Relaxed surfaces of Cs2NaYH6 (Fm-3m)

Miller indices refer to the conventional cell with roughly a = 9.2 Å. A slab's termination, or an adsorbate's site, needn't be the most stable one. Unless it was free, the lattice is the bulk crystal's, which may come from another functional.

A (111) slab (12 Cs, 36 H, 6 Na and 6 Y atoms), relaxed in r2SCAN:
60
Lattice="6.5412 0 0 0 11.3297 0 0 0 32.4027" pbc="T T F"
Na 0 3.756 8.841
Cs 0 7.818 9.442
H 1.745 4.688 9.473
H 4.796 4.688 9.473
Cs 3.271 1.63 9.58
H 0 1.813 9.633
H 3.271 7.423 9.61
H 1.532 10.501 9.746
H 5.009 10.501 9.746
Y 3.271 5.624 10.722
Y 0 0.04 10.924
H 3.271 3.852 12.048
H 1.704 6.487 12
H 4.837 6.487 12
Cs 3.271 9.396 12.073
H 0 9.546 12.136
H 1.561 0.973 12.166
H 4.98 0.973 12.166
Cs 0 3.794 12.332
Na 3.271 1.874 13.546
Na 0 7.571 13.493
Cs 3.271 5.672 14.813
H 1.547 2.892 14.945
H 4.994 2.892 14.945
H 0 5.557 14.925
H 1.724 8.543 14.933
H 4.818 8.543 14.933
Cs 0 11.322 14.89
H 3.271 11.24 14.966
Y 0 3.777 16.201
Y 3.271 9.441 16.201
H 3.271 7.643 17.437
H 0 1.996 17.477
H 1.547 4.662 17.457
H 4.994 4.662 17.457
Cs 0 7.561 17.512
H 1.724 10.34 17.469
H 4.818 10.34 17.469
Cs 3.271 1.881 17.589
Na 3.271 5.679 18.856
Na 0 11.312 18.91
Cs 0 3.759 20.071
H 1.561 6.58 20.237
H 4.98 6.58 20.237
H 0 9.336 20.267
Cs 3.271 9.487 20.33
H 1.704 1.066 20.403
H 4.837 1.066 20.403
H 3.271 3.702 20.355
Y 0 7.513 21.479
Y 3.271 1.929 21.681
H 1.532 8.382 22.656
H 5.009 8.382 22.656
H 3.271 0.131 22.792
H 0 5.74 22.77
Cs 3.271 5.923 22.823
H 1.745 2.865 22.929
H 4.796 2.865 22.929
Cs 0 11.065 22.961
Na 0 3.797 23.562

A (111) slab (6 Cs, 18 H, 3 Na and 3 Y atoms), relaxed in r2SCAN with the first 10 atoms held:
30
Lattice="6.5412 0 0 -3.2706 5.6649 0 0 0 31.0675" pbc="T T F"
Na 3.271 1.888 13.531
Cs 0 0 14.866
H -1.546 2.884 14.939
H 1.546 2.884 14.939
H 0 5.562 14.939
Y 0 3.777 16.201
Cs 3.271 1.888 17.537
H 0 1.991 17.464
H -1.546 4.669 17.464
H 1.546 4.669 17.464
Na 0 3.777 8.702
H 0 1.786 9.438
H -1.724 4.772 9.438
H 1.724 4.772 9.438
Cs 3.271 1.888 9.521
Y 0 0 10.713
H 1.582 0.913 11.873
H 4.959 0.913 11.873
H 3.271 3.838 11.873
Cs 0 3.777 12.382
Na 0 0 19.074
H 1.76 1.016 20.152
H 4.781 1.016 20.152
H 3.271 3.633 20.152
Cs 0 3.777 20.386
Y 3.271 1.888 21.542
H 3.271 0.086 22.654
H 1.71 2.789 22.654
H 4.831 2.789 22.654
Cs 0 0 23.107

A (110) slab (8 Cs, 24 H, 4 Na and 4 Y atoms), relaxed in r2SCAN:
40
Lattice="6.5412 0 0 0 9.2507 0 0 0 29.2841" pbc="T T F"
H 1.718 0 8.451
H 4.823 0 8.451
Y 0 0 9.636
Cs 3.271 2.153 9.645
Cs 3.271 7.098 9.645
H 0 2.257 9.782
H 0 6.994 9.782
Na 0 4.625 10.153
H 1.479 0 11.329
H 5.062 0 11.329
H 1.783 4.625 11.38
H 4.758 4.625 11.38
Na 3.271 0 12.987
Cs 0 2.233 13.029
H 3.271 2.441 12.973
Y 3.271 4.625 12.963
H 3.271 6.81 12.973
Cs 0 7.018 13.029
H 1.713 4.625 14.49
H 4.828 4.625 14.49
H 1.558 0 14.794
H 4.984 0 14.794
Y 0 0 16.321
H 0 2.184 16.312
Cs 3.271 2.393 16.255
Na 0 4.625 16.297
Cs 3.271 6.858 16.255
H 0 7.067 16.312
H 1.488 0 17.905
H 5.054 0 17.905
H 1.791 4.625 17.955
H 4.75 4.625 17.955
Na 3.271 0 19.131
H 3.271 2.368 19.502
H 3.271 6.882 19.502
Cs 0 2.472 19.639
Y 3.271 4.625 19.648
Cs 0 6.778 19.639
H 1.553 4.625 20.833
H 4.988 4.625 20.833

A (100) slab (6 Cs, 18 H, 3 Na and 3 Y atoms), relaxed in r2SCAN:
30
Lattice="6.5412 0 0 0 6.5412 0 0 0 30.256" pbc="T T F"
H 3.271 3.271 8.234
Cs 3.271 0 8.281
Y 3.271 3.271 10.389
H 1.782 1.636 10.478
H 4.759 1.636 10.478
H 1.782 4.906 10.478
H 4.759 4.906 10.478
Na 0 0 10.754
H 3.271 3.271 12.608
Cs 3.271 0 12.818
Cs 0 3.271 12.758
H 0 0 12.962
Y 0 0 15.128
H 1.539 1.551 15.128
H 5.002 1.551 15.128
Na 3.271 3.271 15.128
H 1.539 4.99 15.128
H 5.002 4.99 15.128
H 0 0 17.294
Cs 3.271 0 17.438
Cs 0 3.271 17.498
H 3.271 3.271 17.648
Na 0 0 19.502
H 1.782 1.636 19.778
H 4.759 1.636 19.778
H 1.782 4.906 19.778
H 4.759 4.906 19.778
Y 3.271 3.271 19.867
Cs 3.271 0 21.975
H 3.271 3.271 22.022

A (331) slab (10 Cs, 30 H, 5 Na and 5 Y atoms), relaxed in r2SCAN with the first 19 atoms held:
50
Lattice="6.5412 0 0 3.2706 14.2563 0 0 0 27.8788" pbc="T T F"
Cs 6.541 4.502 12.348
H 3.271 4.625 12.319
H 4.995 11.651 12.435
H 8.087 11.651 12.435
Na 3.271 2.251 12.878
H 1.724 7.108 13.322
H 4.817 7.108 13.322
Cs 0 0 13.409
H 6.541 14.134 13.438
Y 6.541 12.005 13.939
H 6.541 9.877 14.441
Cs 3.271 9.754 14.47
H 1.546 2.647 14.557
H 4.995 2.647 14.557
Na 6.541 7.503 15.001
H 4.995 12.36 15.444
H 8.087 12.36 15.444
Cs 3.271 5.252 15.531
H 6.541 5.13 15.56
H 1.718 1.136 8.377
H 4.823 1.136 8.377
Cs 3.271 3.489 9.12
H 6.541 3.558 9.121
Na 6.541 5.68 9.226
Y 6.541 1.362 9.555
H 3.271 13.456 10.177
Cs 6.541 13.649 10.163
H 1.701 6.432 10.296
H 4.84 6.432 10.296
H 1.491 1.829 11.149
H 5.05 1.829 11.149
Na 3.271 11.368 11.177
H 3.271 8.944 11.269
Cs 6.541 8.946 11.486
Y 3.271 6.755 11.828
Y 6.541 2.999 16.135
H 6.541 0.755 16.484
H 4.741 8.08 16.472
H 8.341 8.08 16.472
Cs 3.271 1.008 16.734
Na 3.271 12.671 16.758
H 1.609 3.321 17.432
H 4.932 3.321 17.432
H 3.271 10.572 17.547
Cs 6.541 10.377 17.778
Y 3.271 8.349 18.18
H 3.271 6.252 18.357
Cs 6.541 6.019 18.872
H 4.99 8.596 19.351
H 8.092 8.596 19.351
